Relaxed structures from a DFT study of SH on P's site in free-standing monolayer phosphorene

They can include metastable forms and reference structures, such as a clean host or a free molecule. Learned potentials proposed many of the starting structures, and made any amorphous part.

A slab (HP143S), relaxed in HSE06:
145
Lattice="19.7035 0 0 0 27.4992 0 0 0 18" pbc="T T F"
P 11.43 20.989 7.443
P 14.717 20.952 7.424
P 18.035 20.986 7.437
P 13.085 22.441 7.414
P 16.36 22.422 7.411
P 17.959 25.422 7.368
P 14.7 25.547 7.413
P 11.427 25.596 7.445
P 13.087 27.047 7.449
P 16.374 26.975 7.404
P 11.526 2.729 7.548
P 6.577 13.333 7.548
P 9.867 13.337 7.548
P 1.631 16.426 7.517
P 4.91 16.427 7.517
P 8.188 16.425 7.512
P 11.47 16.421 7.508
P 14.76 16.42 7.507
P 18.05 16.423 7.511
P 3.269 17.897 7.5
P 6.548 17.897 7.496
P 9.828 17.892 7.487
P 13.113 17.886 7.483
P 16.403 17.888 7.482
P 19.69 17.893 7.491
P 1.629 21.018 7.469
P 4.883 21.039 7.488
P 8.147 21.028 7.47
P 3.247 22.514 7.504
P 6.516 22.513 7.487
P 9.802 22.478 7.45
P 19.674 22.468 7.457
P 8.139 25.627 7.505
P 19.56 26.947 7.475
P 9.801 27.083 7.497
P 8.233 2.739 7.622
P 14.825 2.712 7.568
P 9.882 4.2 7.595
P 13.183 4.19 7.592
P 4.978 7.339 7.59
P 8.249 7.316 7.584
P 11.536 7.289 7.607
P 14.82 7.268 7.64
P 13.185 8.744 7.611
P 16.455 8.739 7.633
P 0.017 8.753 7.631
P 3.3 8.773 7.605
P 6.623 8.809 7.564
P 9.903 8.769 7.588
P 1.648 11.86 7.579
P 4.934 11.865 7.565
P 8.227 11.87 7.56
P 11.509 11.865 7.566
P 14.789 11.861 7.577
P 18.069 11.858 7.584
P 0.005 13.327 7.562
P 3.288 13.33 7.554
P 13.149 13.332 7.554
P 16.429 13.328 7.56
P 1.644 25.664 7.599
P 6.532 27.139 7.608
P 4.965 2.726 7.745
P 18.151 2.669 7.709
P 16.506 4.135 7.694
P 3.337 4.21 7.747
P 6.59 4.202 7.669
P 1.665 7.291 7.655
P 18.094 7.269 7.683
P 4.81 25.764 7.656
P 0.065 4.16 7.847
P 3.176 27.246 7.814
P 1.721 2.744 8.089
S 19.5 0.107 9.489
P 16.342 0.247 9.514
P 13.115 0.332 9.542
P 16.39 18.732 9.547
P 1.614 20.205 9.549
P 8.176 20.208 9.55
P 11.459 20.199 9.533
P 14.739 20.191 9.521
P 18.03 20.201 9.527
P 16.339 23.224 9.488
P 9.807 23.293 9.529
P 13.077 23.265 9.49
P 19.638 23.254 9.539
P 11.454 24.749 9.513
P 14.723 24.718 9.49
P 17.971 24.69 9.471
P 9.88 0.377 9.588
P 11.521 1.832 9.595
P 14.772 1.765 9.585
P 6.602 9.611 9.647
P 8.242 11.078 9.647
P 3.281 14.168 9.624
P 6.565 14.166 9.62
P 9.85 14.17 9.62
P 13.132 14.175 9.622
P 16.416 14.175 9.627
P 19.7 14.173 9.628
P 1.639 15.639 9.607
P 4.923 15.636 9.606
P 8.204 15.636 9.602
P 11.487 15.642 9.601
P 14.773 15.644 9.601
P 18.058 15.643 9.604
P 3.258 18.738 9.569
P 6.538 18.739 9.566
P 9.815 18.737 9.555
P 13.098 18.724 9.551
P 19.677 18.737 9.558
P 4.897 20.208 9.563
P 3.236 23.304 9.598
P 6.521 23.317 9.573
P 1.562 24.741 9.626
P 8.175 24.771 9.566
P 6.66 0.39 9.696
P 18.03 1.624 9.684
P 8.281 1.871 9.68
P 9.889 5.016 9.675
P 13.166 4.977 9.683
P 6.614 5.079 9.725
P 14.806 6.446 9.72
P 8.275 6.515 9.672
P 11.541 6.466 9.685
P 5.021 6.607 9.688
P 0.021 9.606 9.694
P 3.31 9.606 9.676
P 9.879 9.601 9.661
P 13.159 9.595 9.677
P 16.437 9.601 9.695
P 1.664 11.073 9.669
P 4.953 11.074 9.651
P 11.52 11.067 9.652
P 14.795 11.069 9.666
P 18.077 11.071 9.674
P 4.875 24.782 9.663
P 5.064 1.873 9.82
P 16.459 4.987 9.766
P 3.391 5.151 9.773
P 18.062 6.51 9.787
P 1.692 6.552 9.759
P 0.037 5.078 9.864
P 3.332 0.522 9.956
P 2.151 2.372 10.242
H 0.911 1.822 10.632

A slab (HP143S, charge -1, net moment 1 μB), relaxed in HSE06:
145
Lattice="19.7035 0 0 0 27.4992 0 0 0 18" pbc="T T F"
P 1.646 11.869 7.541
P 4.93 11.875 7.532
P 8.22 11.879 7.53
P 11.505 11.876 7.533
P 14.788 11.87 7.54
P 18.069 11.866 7.545
P 0.005 13.339 7.542
P 3.285 13.342 7.537
P 6.573 13.345 7.532
P 9.863 13.348 7.532
P 13.148 13.343 7.535
P 16.43 13.339 7.54
P 4.964 7.309 7.603
P 8.236 7.301 7.605
P 11.519 7.283 7.624
P 0.007 8.728 7.608
P 3.29 8.747 7.586
P 13.165 8.745 7.592
P 16.443 8.723 7.611
P 6.603 8.784 7.561
P 9.884 8.76 7.578
P 1.636 16.469 7.584
P 4.916 16.465 7.581
P 8.2 16.456 7.575
P 11.483 16.451 7.571
P 14.774 16.46 7.571
P 18.062 16.466 7.578
P 3.277 17.939 7.62
P 6.561 17.93 7.614
P 9.842 17.923 7.604
P 13.123 17.921 7.6
P 16.416 17.932 7.604
P 19.699 17.941 7.618
P 9.879 4.164 7.731
P 18.079 7.247 7.676
P 1.655 7.265 7.652
P 14.796 7.262 7.65
P 4.91 21.041 7.73
P 8.18 21.048 7.717
P 11.463 21.029 7.697
P 14.739 20.985 7.672
P 1.626 21.071 7.747
P 18.064 21.052 7.721
P 13.117 22.48 7.726
P 16.374 22.47 7.732
P 4.95 2.718 7.83
P 8.233 2.704 7.788
P 11.519 2.695 7.78
P 14.805 2.681 7.823
P 16.459 4.139 7.803
P 3.335 4.224 7.758
P 6.595 4.173 7.754
P 13.169 4.153 7.757
P 3.279 22.525 7.815
P 6.541 22.517 7.779
P 9.828 22.504 7.754
P 19.69 22.544 7.835
P 8.18 25.606 7.847
P 11.484 25.596 7.825
P 9.838 27.062 7.831
P 0.001 4.115 7.889
P 18.031 25.523 7.939
P 14.79 25.606 7.892
P 6.542 27.081 7.89
P 13.136 27.056 7.855
P 18.078 2.628 8.036
P 1.715 2.736 8.001
P 1.624 25.603 8.047
P 4.853 25.668 7.968
P 16.444 27.052 7.961
P 3.212 27.131 8.071
P 19.639 26.99 8.419
P 3.3 9.608 9.646
P 6.589 9.619 9.63
P 9.868 9.617 9.64
P 13.149 9.612 9.649
P 1.655 11.072 9.627
P 4.94 11.077 9.616
P 8.228 11.087 9.615
P 11.51 11.082 9.619
P 14.792 11.075 9.627
P 18.073 11.07 9.632
P 0 14.145 9.625
P 3.283 14.142 9.622
P 6.567 14.141 9.618
P 9.853 14.139 9.618
P 13.139 14.145 9.619
P 16.422 14.146 9.623
P 1.642 15.61 9.645
P 4.925 15.608 9.643
P 8.21 15.605 9.639
P 11.493 15.608 9.637
P 14.779 15.613 9.637
P 18.062 15.613 9.642
P 11.517 6.528 9.727
P 4.984 6.597 9.711
P 8.246 6.55 9.71
P 0.013 9.605 9.661
P 16.431 9.605 9.663
P 3.272 18.689 9.724
P 6.559 18.68 9.717
P 9.837 18.683 9.704
P 13.115 18.673 9.701
P 16.405 18.688 9.705
P 19.689 18.695 9.721
P 11.479 20.146 9.749
P 14.752 20.143 9.736
P 3.359 5.13 9.796
P 6.599 5.1 9.786
P 9.872 5.07 9.771
P 13.15 5.055 9.799
P 16.426 5.051 9.838
P 14.789 6.524 9.757
P 18.067 6.528 9.792
P 1.677 6.553 9.766
P 4.92 20.149 9.775
P 1.631 20.158 9.784
P 8.197 20.15 9.762
P 18.043 20.159 9.766
P 13.105 23.237 9.831
P 16.357 23.161 9.84
P 9.864 0.431 9.89
P 13.118 0.424 9.908
P 6.616 0.457 9.935
P 5.012 1.942 9.939
P 8.252 1.916 9.878
P 11.496 1.897 9.867
P 14.76 1.879 9.908
P 0.029 5.082 9.887
P 3.289 23.221 9.932
P 6.559 23.272 9.884
P 9.835 23.267 9.852
P 8.199 24.741 9.904
P 11.483 24.723 9.879
P 14.76 24.678 9.924
P 16.402 0.433 10.03
P 19.667 23.233 9.957
P 4.906 24.724 9.994
P 17.968 24.656 9.985
P 3.316 0.564 10.117
P 17.979 1.954 10.129
P 1.637 24.693 10.064
P 1.968 2.304 10.153
H 0.776 1.539 10.28
S 19.49 27.095 10.47

A slab (HP143S, charge -1, net moment 1 μB), relaxed in HSE06:
145
Lattice="19.7035 0 0 0 27.4992 0 0 0 18" pbc="T T F"
P 0 26.756 7.351
P 1.75 25.469 7.778
P 17.954 25.469 7.777
P 1.659 21 7.94
P 18.045 20.999 7.94
P 0 22.453 7.904
P 3.298 22.474 7.942
P 16.406 22.474 7.942
P 1.645 16.434 8.016
P 4.931 16.436 8.022
P 8.212 16.439 8.026
P 11.492 16.439 8.026
P 14.772 16.436 8.023
P 18.059 16.434 8.016
P 0 17.9 7.995
P 3.288 17.902 8.001
P 6.571 17.907 8.011
P 9.852 17.908 8.01
P 13.133 17.907 8.011
P 16.415 17.902 8.001
P 4.941 21.015 7.979
P 8.211 21.037 7.986
P 11.493 21.037 7.986
P 14.763 21.015 7.979
P 6.567 22.502 7.969
P 9.852 22.505 7.981
P 13.137 22.502 7.969
P 4.919 25.692 7.984
P 8.207 25.659 8.002
P 11.496 25.659 8.002
P 14.784 25.693 7.983
P 3.224 27.105 7.973
P 6.573 27.141 8.044
P 9.852 27.124 8.048
P 13.13 27.141 8.044
P 16.479 27.106 7.973
P 4.915 2.699 8.124
P 8.204 2.703 8.128
P 11.5 2.703 8.128
P 14.789 2.699 8.124
P 6.558 4.169 8.135
P 9.852 4.165 8.134
P 13.145 4.168 8.136
P 1.643 7.285 8.132
P 4.928 7.283 8.113
P 8.209 7.274 8.117
P 11.495 7.274 8.117
P 14.776 7.283 8.113
P 18.061 7.285 8.132
P 6.573 8.748 8.1
P 9.852 8.739 8.106
P 13.131 8.748 8.101
P 0 8.752 8.112
P 3.285 8.751 8.108
P 16.419 8.751 8.108
P 1.643 11.857 8.074
P 4.928 11.858 8.073
P 8.211 11.857 8.073
P 11.493 11.857 8.073
P 14.776 11.858 8.073
P 18.061 11.858 8.074
P 0 13.325 8.056
P 3.285 13.325 8.056
P 6.57 13.325 8.057
P 9.852 13.325 8.058
P 13.134 13.325 8.058
P 16.419 13.325 8.057
P 1.6 2.716 8.212
P 18.104 2.717 8.211
P 0.001 4.225 8.166
P 3.27 4.158 8.154
P 16.434 4.159 8.154
H 0 -0.001 8.56
P 1.611 24.799 9.901
P 18.093 24.799 9.9
P 1.641 20.22 10.039
P 18.063 20.22 10.039
P 0 23.307 9.962
P 3.265 23.339 10.012
P 6.553 23.337 10.047
P 13.151 23.338 10.046
P 16.438 23.339 10.012
P 4.908 24.803 10.043
P 14.796 24.804 10.042
P 3.201 0.392 10.117
P 16.503 0.393 10.116
P 0 14.172 10.129
P 3.284 14.172 10.13
P 6.569 14.17 10.132
P 9.852 14.169 10.134
P 13.134 14.17 10.133
P 16.42 14.172 10.13
P 1.643 15.64 10.11
P 4.927 15.638 10.115
P 8.211 15.638 10.118
P 11.493 15.638 10.118
P 14.776 15.638 10.115
P 18.061 15.64 10.11
P 6.572 18.747 10.087
P 13.132 18.747 10.088
P 0 18.751 10.065
P 3.283 18.752 10.073
P 9.852 18.756 10.085
P 16.421 18.752 10.073
P 4.93 20.215 10.069
P 8.209 20.221 10.074
P 11.495 20.221 10.074
P 14.774 20.215 10.069
P 9.852 23.334 10.062
P 8.203 24.797 10.068
P 11.5 24.797 10.068
P 6.561 0.368 10.154
P 9.852 0.39 10.159
P 13.143 0.367 10.154
P 4.894 1.813 10.182
P 14.81 1.812 10.181
P 8.199 1.853 10.199
P 11.504 1.853 10.199
P 0 5.041 10.242
P 3.292 5.02 10.231
P 6.563 4.996 10.216
P 9.852 4.995 10.214
P 13.141 4.996 10.216
P 16.412 5.019 10.232
P 1.656 6.496 10.229
P 4.934 6.481 10.203
P 8.208 6.462 10.206
P 11.495 6.462 10.206
P 14.77 6.48 10.203
P 18.047 6.496 10.229
P 0 9.596 10.186
P 3.287 9.595 10.183
P 6.569 9.587 10.177
P 9.852 9.586 10.181
P 13.135 9.587 10.178
P 16.417 9.595 10.183
P 1.644 11.062 10.168
P 4.931 11.06 10.165
P 8.211 11.055 10.165
P 11.493 11.055 10.165
P 14.773 11.06 10.166
P 18.06 11.062 10.168
P 1.735 2.054 10.347
P 17.968 2.055 10.346
S 0 0.816 10.649

A slab (HP143S, charge -2), relaxed in HSE06:
145
Lattice="19.7035 0 0 0 27.4992 0 0 0 18" pbc="T T F"
P 1.633 11.869 7.318
P 4.915 11.878 7.307
P 8.204 11.884 7.302
P 11.49 11.88 7.307
P 14.778 11.871 7.313
P 18.058 11.866 7.32
P 3.27 13.345 7.311
P 6.558 13.35 7.303
P 13.138 13.345 7.307
P 16.42 13.341 7.315
P 19.696 13.34 7.318
P 9.849 13.353 7.302
P 4.929 7.289 7.419
P 8.204 7.297 7.412
P 11.491 7.298 7.414
P 14.754 7.274 7.438
P 3.262 8.732 7.389
P 16.42 8.716 7.397
P 19.688 8.712 7.405
P 6.564 8.769 7.361
P 9.848 8.764 7.369
P 13.129 8.772 7.373
P 1.633 16.489 7.373
P 4.917 16.479 7.36
P 8.208 16.462 7.353
P 11.495 16.462 7.354
P 14.785 16.478 7.362
P 18.066 16.488 7.373
P 6.57 17.937 7.402
P 9.852 17.931 7.394
P 13.133 17.937 7.401
P 3.278 17.955 7.417
P 16.423 17.955 7.414
P 19.701 17.965 7.43
P 1.631 7.248 7.467
P 18.053 7.232 7.481
P 4.934 21.016 7.545
P 14.775 21.024 7.536
P 8.21 21.052 7.547
P 11.498 21.053 7.543
P 11.49 2.701 7.629
P 14.796 2.732 7.648
P 6.55 4.139 7.615
P 9.84 4.157 7.566
P 13.134 4.164 7.583
P 16.394 4.258 7.558
P 1.62 21.103 7.615
P 18.09 21.105 7.613
P 6.559 22.505 7.622
P 9.854 22.515 7.611
P 13.147 22.509 7.609
P 16.402 22.521 7.644
P 4.915 2.673 7.742
P 8.203 2.688 7.658
P 3.273 4.143 7.659
P 19.686 4.114 7.729
P 3.31 22.515 7.671
P 8.194 25.605 7.746
P 11.516 25.606 7.728
P 9.855 27.059 7.729
P 17.994 2.705 7.835
P 0.004 22.601 7.787
P 14.844 25.636 7.843
P 6.541 27.063 7.811
P 13.17 27.067 7.755
P 1.642 2.669 7.934
P 4.861 25.643 7.9
P 18.094 25.598 8.042
P 3.214 27.086 8.034
P 16.485 27.09 7.979
P 1.62 25.576 8.07
P 0.003 27.025 8.668
P 3.28 9.617 9.439
P 6.565 9.63 9.419
P 9.845 9.634 9.425
P 13.122 9.63 9.43
P 16.409 9.608 9.445
P 19.696 9.608 9.45
P 1.633 11.076 9.407
P 4.917 11.087 9.394
P 8.203 11.098 9.39
P 11.485 11.101 9.397
P 14.775 11.082 9.402
P 18.053 11.072 9.409
P 3.278 14.146 9.396
P 6.561 14.145 9.389
P 9.849 14.139 9.389
P 13.137 14.144 9.392
P 16.418 14.145 9.399
P 19.699 14.146 9.402
P 1.637 15.612 9.428
P 4.921 15.611 9.417
P 8.207 15.606 9.412
P 11.491 15.605 9.414
P 14.777 15.611 9.42
P 18.059 15.612 9.428
P 4.944 6.591 9.534
P 8.212 6.563 9.521
P 11.486 6.558 9.521
P 14.76 6.559 9.548
P -0.002 18.687 9.546
P 3.285 18.675 9.53
P 6.576 18.657 9.512
P 9.854 18.666 9.502
P 13.131 18.664 9.51
P 16.418 18.68 9.526
P 6.569 5.108 9.626
P 9.847 5.096 9.591
P 13.12 5.093 9.613
P 16.382 5.062 9.627
P 18.03 6.536 9.604
P 1.638 6.556 9.59
P 1.648 20.146 9.631
P 4.94 20.127 9.587
P 8.213 20.127 9.579
P 11.493 20.132 9.576
P 14.767 20.135 9.581
P 18.054 20.15 9.63
P 11.489 1.93 9.723
P 3.314 5.129 9.659
P 19.692 5.086 9.725
P 6.587 23.225 9.741
P 13.13 23.238 9.725
P 9.861 23.253 9.717
P 9.874 0.449 9.777
P 6.622 0.457 9.848
P 13.143 0.497 9.778
P 8.249 1.922 9.757
P 14.771 1.97 9.76
P 3.324 23.14 9.797
P 16.383 23.171 9.765
P 8.214 24.707 9.787
P 11.502 24.717 9.774
P 5.005 1.932 9.857
P 18.014 2.102 9.903
P -0.002 23.212 9.937
P 4.925 24.652 9.9
P 14.781 24.682 9.86
P 16.448 0.596 9.978
P 3.322 0.54 10.066
P 1.918 2.237 10.094
P 1.696 24.653 10.074
P 18.01 24.664 10.05
H 0.732 1.476 10.27
S 0.012 26.76 10.698

A slab (HP143S), relaxed in rev-vdW-DF2:
145
Lattice="19.8523 0 0 0 27.2467 0 0 0 18" pbc="T T F"
P 0 26.556 7.323
P 1.751 25.233 7.766
P 18.101 25.233 7.766
P 1.671 20.79 7.947
P 18.181 20.79 7.947
P 0 22.27 7.902
P 3.322 22.291 7.942
P 16.531 22.291 7.942
P 1.657 16.263 8.046
P 18.195 16.263 8.046
P 0 17.753 8.016
P 3.313 17.756 8.024
P 6.62 17.761 8.039
P 9.926 17.764 8.04
P 13.232 17.761 8.039
P 16.539 17.756 8.024
P 4.974 20.804 7.992
P 8.272 20.824 7.999
P 11.58 20.824 7.999
P 14.878 20.804 7.992
P 6.615 22.314 7.975
P 9.926 22.318 7.987
P 13.238 22.314 7.975
P 4.955 25.442 7.972
P 8.27 25.402 7.997
P 11.582 25.402 7.997
P 14.897 25.442 7.972
P 3.25 26.888 7.962
P 6.625 26.911 8.035
P 9.926 26.895 8.041
P 13.227 26.911 8.035
P 16.602 26.888 7.962
P 4.951 2.65 8.119
P 14.901 2.65 8.119
P 8.267 2.661 8.119
P 11.586 2.661 8.119
P 6.605 4.148 8.134
P 13.247 4.148 8.134
P 9.926 4.152 8.134
P 1.655 7.198 8.15
P 4.962 7.196 8.13
P 8.27 7.187 8.134
P 11.582 7.187 8.134
P 14.89 7.196 8.13
P 18.198 7.198 8.15
P 0 8.69 8.139
P 3.308 8.691 8.133
P 6.62 8.686 8.125
P 9.926 8.678 8.13
P 13.232 8.686 8.125
P 16.544 8.691 8.133
P 1.655 11.729 8.109
P 4.965 11.73 8.109
P 8.273 11.729 8.109
P 11.579 11.729 8.109
P 14.888 11.73 8.109
P 18.198 11.729 8.109
P 0 13.222 8.091
P 3.309 13.222 8.092
P 6.62 13.223 8.095
P 9.926 13.223 8.096
P 13.233 13.223 8.095
P 16.543 13.222 8.092
P 4.968 16.265 8.055
P 8.274 16.269 8.061
P 11.578 16.269 8.061
P 14.884 16.265 8.055
P 1.608 2.659 8.2
P 18.244 2.659 8.199
P 3.29 4.129 8.158
P 16.562 4.13 8.159
P 0 4.197 8.161
H 0 0.037 8.56
P 1.614 24.614 9.931
P 18.238 24.614 9.931
P 0 23.09 10
P 3.281 23.127 10.05
P 16.571 23.127 10.05
P 3.229 0.353 10.147
P 16.623 0.353 10.148
P 0 18.572 10.124
P 3.305 18.571 10.135
P 16.548 18.571 10.135
P 1.652 20.066 10.091
P 4.963 20.061 10.126
P 8.269 20.066 10.133
P 11.583 20.066 10.133
P 14.889 20.061 10.126
P 18.2 20.066 10.091
P 6.598 23.114 10.091
P 9.926 23.104 10.107
P 13.254 23.114 10.091
P 4.943 24.609 10.076
P 8.266 24.594 10.108
P 11.587 24.594 10.108
P 14.91 24.609 10.076
P 6.613 0.342 10.187
P 13.24 0.342 10.187
P 9.926 0.363 10.191
P 4.93 1.807 10.217
P 14.922 1.807 10.217
P 8.262 1.853 10.231
P 11.59 1.853 10.232
P 6.617 9.473 10.247
P 9.926 9.47 10.25
P 13.235 9.473 10.247
P 1.656 10.975 10.243
P 4.967 10.972 10.241
P 8.273 10.965 10.239
P 11.579 10.965 10.239
P 14.886 10.972 10.241
P 18.196 10.975 10.243
P 0 14.027 10.205
P 3.308 14.026 10.207
P 6.618 14.024 10.211
P 9.926 14.022 10.213
P 13.234 14.024 10.211
P 16.545 14.026 10.207
P 1.654 15.52 10.184
P 4.963 15.518 10.19
P 8.273 15.517 10.195
P 11.579 15.517 10.195
P 14.889 15.518 10.19
P 18.198 15.52 10.184
P 6.619 18.567 10.153
P 9.926 18.576 10.152
P 13.233 18.567 10.153
P 3.315 4.939 10.282
P 6.611 4.919 10.261
P 9.926 4.917 10.261
P 13.242 4.919 10.261
P 16.538 4.939 10.283
P 0 4.96 10.285
P 1.668 6.441 10.284
P 4.968 6.427 10.256
P 8.27 6.41 10.261
P 11.583 6.41 10.261
P 14.885 6.427 10.256
P 18.185 6.441 10.284
P 0 9.483 10.258
P 3.311 9.481 10.253
P 16.541 9.481 10.253
P 1.737 2.03 10.373
P 18.115 2.031 10.372
S 0 0.748 10.677

A slab (HP143S, charge -1, net moment 1 μB), relaxed in rev-vdW-DF2:
145
Lattice="19.8523 0 0 0 27.2467 0 0 0 18" pbc="T T F"
P 4.963 11.735 7.541
P 8.281 11.742 7.535
P 11.591 11.739 7.539
P 14.9 11.732 7.55
P 0.001 13.224 7.541
P 3.305 13.227 7.534
P 6.618 13.231 7.525
P 9.936 13.236 7.523
P 13.247 13.231 7.528
P 16.553 13.226 7.537
P 8.258 16.283 7.542
P 11.566 16.278 7.536
P 14.885 16.29 7.539
P 5.001 7.221 7.641
P 8.296 7.212 7.64
P 3.309 8.678 7.624
P 6.652 8.723 7.589
P 9.959 8.693 7.608
P 13.265 8.675 7.625
P 1.654 11.729 7.555
P 18.203 11.727 7.558
P 1.646 16.299 7.557
P 4.95 16.294 7.551
P 18.197 16.297 7.55
P 3.299 17.794 7.585
P 6.607 17.783 7.575
P 9.912 17.775 7.561
P 13.219 17.775 7.559
P 16.538 17.789 7.566
P 19.847 17.797 7.584
P 14.846 20.778 7.629
P 18.211 7.148 7.729
P 1.663 7.169 7.705
P 11.606 7.191 7.663
P 14.908 7.162 7.698
P 16.565 8.649 7.653
P 0.002 8.654 7.652
P 4.945 20.838 7.693
P 8.237 20.85 7.676
P 11.546 20.829 7.654
P 1.638 20.871 7.714
P 18.199 20.853 7.685
P 6.585 22.343 7.748
P 9.899 22.33 7.719
P 13.215 22.303 7.69
P 16.494 22.294 7.7
P 8.29 2.663 7.824
P 11.602 2.654 7.813
P 9.949 4.146 7.77
P 13.265 4.137 7.797
P 3.356 4.204 7.811
P 6.64 4.154 7.798
P 3.303 22.35 7.791
P 19.837 22.37 7.811
P 8.239 25.366 7.836
P 11.568 25.357 7.812
P 9.909 26.847 7.834
P 14.914 2.64 7.858
P 4.983 2.676 7.876
P 0.001 4.099 7.946
P 16.581 4.12 7.851
P 18.16 25.293 7.925
P 14.897 25.371 7.88
P 13.23 26.844 7.86
P 6.591 26.868 7.897
P 1.639 25.369 8.03
P 4.889 25.432 7.96
P 16.56 26.841 7.969
P 18.22 2.58 8.08
P 1.721 2.691 8.065
P 3.238 26.918 8.082
P 19.792 26.786 8.394
P 9.926 13.999 9.649
P 0.01 9.507 9.746
P 3.324 9.509 9.726
P 6.639 9.523 9.701
P 9.942 9.522 9.712
P 13.245 9.515 9.724
P 16.551 9.508 9.746
P 1.665 10.997 9.696
P 4.975 11.003 9.679
P 8.29 11.016 9.675
P 11.595 11.01 9.679
P 14.9 11.002 9.691
P 18.206 10.997 9.701
P 3.305 14.003 9.659
P 6.614 14 9.651
P 13.235 14.009 9.651
P 16.542 14.01 9.659
P 19.849 14.008 9.664
P 1.652 15.496 9.672
P 4.96 15.492 9.666
P 8.269 15.489 9.659
P 11.576 15.494 9.656
P 14.888 15.501 9.659
P 18.196 15.5 9.668
P 3.295 18.503 9.733
P 6.608 18.492 9.722
P 9.909 18.496 9.705
P 13.21 18.485 9.703
P 16.526 18.503 9.711
P 19.835 18.51 9.732
P 14.859 19.98 9.74
P 8.308 6.515 9.794
P 11.602 6.488 9.814
P 5.026 6.569 9.796
P 1.642 19.996 9.796
P 4.957 19.985 9.785
P 8.257 19.986 9.767
P 11.562 19.983 9.752
P 18.176 19.998 9.777
P 13.203 23.002 9.846
P 11.577 1.891 9.944
P 6.648 5.043 9.879
P 9.943 5.009 9.86
P 13.245 4.988 9.892
P 16.548 4.975 9.941
P 3.391 5.078 9.895
P 1.689 6.516 9.868
P 14.9 6.479 9.852
P 18.199 6.483 9.894
P 16.479 22.929 9.852
P 6.605 23.037 9.905
P 9.907 23.031 9.868
P 8.259 24.529 9.934
P 11.569 24.51 9.907
P 6.665 0.421 10.002
P 9.936 0.398 9.954
P 13.212 0.393 9.972
P 5.051 1.932 10.029
P 8.312 1.908 9.958
P 14.864 1.877 9.988
P 0.029 5.015 9.994
P 3.309 22.993 9.954
P 19.813 23 9.979
P 18.104 24.45 10.014
P 4.942 24.515 10.029
P 14.869 24.467 9.954
P 16.518 0.409 10.098
P 1.64 24.493 10.092
P 3.338 0.533 10.196
P 18.116 1.943 10.207
P 1.99 2.31 10.253
H 0.788 1.538 10.394
S 19.647 26.853 10.477

A slab (HP143S, charge -2), relaxed in rev-vdW-DF2:
145
Lattice="19.8523 0 0 0 27.2467 0 0 0 18" pbc="T T F"
P 1.647 11.735 7.318
P 4.954 11.745 7.306
P 11.583 11.749 7.302
P 14.896 11.738 7.306
P 18.199 11.733 7.317
P 8.27 11.754 7.297
P 3.296 13.237 7.312
P 6.609 13.243 7.3
P 9.928 13.247 7.298
P 13.244 13.238 7.302
P 16.55 13.233 7.313
P 19.849 13.232 7.319
P 8.272 16.287 7.35
P 11.583 16.288 7.349
P 4.975 7.203 7.412
P 8.272 7.21 7.405
P 11.584 7.209 7.407
P 14.871 7.177 7.432
P 16.55 8.642 7.398
P 19.84 8.64 7.409
P 3.291 8.665 7.391
P 6.622 8.71 7.355
P 9.931 8.699 7.364
P 13.233 8.709 7.369
P 1.648 16.319 7.376
P 4.955 16.308 7.361
P 14.9 16.307 7.358
P 18.206 16.319 7.374
P 0.001 17.82 7.43
P 3.304 17.81 7.418
P 6.621 17.789 7.399
P 9.927 17.781 7.388
P 13.234 17.789 7.394
P 16.549 17.809 7.411
P 18.194 7.132 7.481
P 1.649 7.154 7.468
P 4.976 20.797 7.545
P 8.271 20.844 7.545
P 11.582 20.842 7.536
P 14.882 20.806 7.528
P 11.578 2.643 7.627
P 14.908 2.679 7.64
P 6.606 4.113 7.614
P 9.917 4.126 7.565
P 13.232 4.133 7.577
P 16.515 4.233 7.556
P 1.637 20.886 7.616
P 18.225 20.887 7.607
P 6.605 22.317 7.621
P 9.927 22.332 7.606
P 13.245 22.321 7.598
P 16.526 22.329 7.63
P 4.958 2.625 7.739
P 8.268 2.635 7.662
P 3.31 4.125 7.653
P 19.845 4.097 7.723
P 3.338 22.325 7.669
P 8.253 25.351 7.741
P 11.597 25.352 7.718
P 9.924 26.83 7.724
P 13.263 26.837 7.741
P 18.142 2.66 7.792
P 0.006 22.407 7.775
P 14.947 25.379 7.821
P 6.59 26.836 7.808
P 1.661 2.624 7.925
P 4.898 25.391 7.897
P 18.229 25.357 8.019
P 3.24 26.855 8.028
P 16.599 26.858 7.953
P 1.63 25.331 8.06
P 19.849 26.825 8.644
P 4.959 11.001 9.441
P 8.271 11.015 9.432
P 11.578 11.019 9.44
P 14.892 10.995 9.444
P 3.305 13.993 9.445
P 6.614 13.991 9.434
P 9.927 13.984 9.432
P 13.24 13.991 9.435
P 16.545 13.993 9.446
P 3.31 9.505 9.491
P 6.621 9.522 9.464
P 9.926 9.527 9.469
P 13.226 9.52 9.474
P 16.536 9.495 9.495
P 19.848 9.495 9.504
P 1.649 10.988 9.456
P 18.193 10.983 9.455
P 19.85 13.994 9.452
P 1.652 15.483 9.48
P 4.961 15.483 9.467
P 8.273 15.476 9.457
P 11.581 15.476 9.457
P 14.892 15.484 9.466
P 18.197 15.484 9.479
P 9.93 18.472 9.542
P 13.231 18.471 9.548
P 9.927 5.029 9.636
P 1.657 6.506 9.635
P 8.282 6.521 9.56
P 11.58 6.513 9.56
P 14.882 6.503 9.585
P 18.172 6.482 9.649
P 4.993 6.555 9.57
P -0.001 18.497 9.593
P 3.311 18.483 9.578
P 6.628 18.462 9.555
P 16.541 18.488 9.569
P 4.98 19.957 9.638
P 8.277 19.957 9.625
P 11.58 19.962 9.618
P 14.877 19.967 9.624
P 6.625 5.045 9.674
P 13.224 5.02 9.656
P 16.518 4.975 9.678
P 3.356 5.066 9.705
P 1.662 19.98 9.685
P 18.189 19.983 9.679
P 9.946 0.419 9.825
P 13.243 0.463 9.819
P 8.31 1.92 9.808
P 11.577 1.922 9.769
P 14.879 1.964 9.801
P 19.848 5.008 9.776
P 3.349 22.904 9.833
P 16.506 22.938 9.789
P 6.633 22.992 9.786
P 9.936 23.021 9.758
P 13.229 23.006 9.76
P 8.274 24.498 9.83
P 11.589 24.509 9.814
P 6.668 0.43 9.896
P 5.042 1.933 9.901
P 18.167 2.077 9.891
P 4.959 24.444 9.949
P 14.893 24.474 9.89
P 16.57 0.564 10.003
P 19.846 22.974 9.963
P 3.34 0.519 10.112
P 1.935 2.254 10.122
P 1.698 24.447 10.11
P 18.146 24.455 10.074
H 0.738 1.487 10.306
S 0.007 26.551 10.703
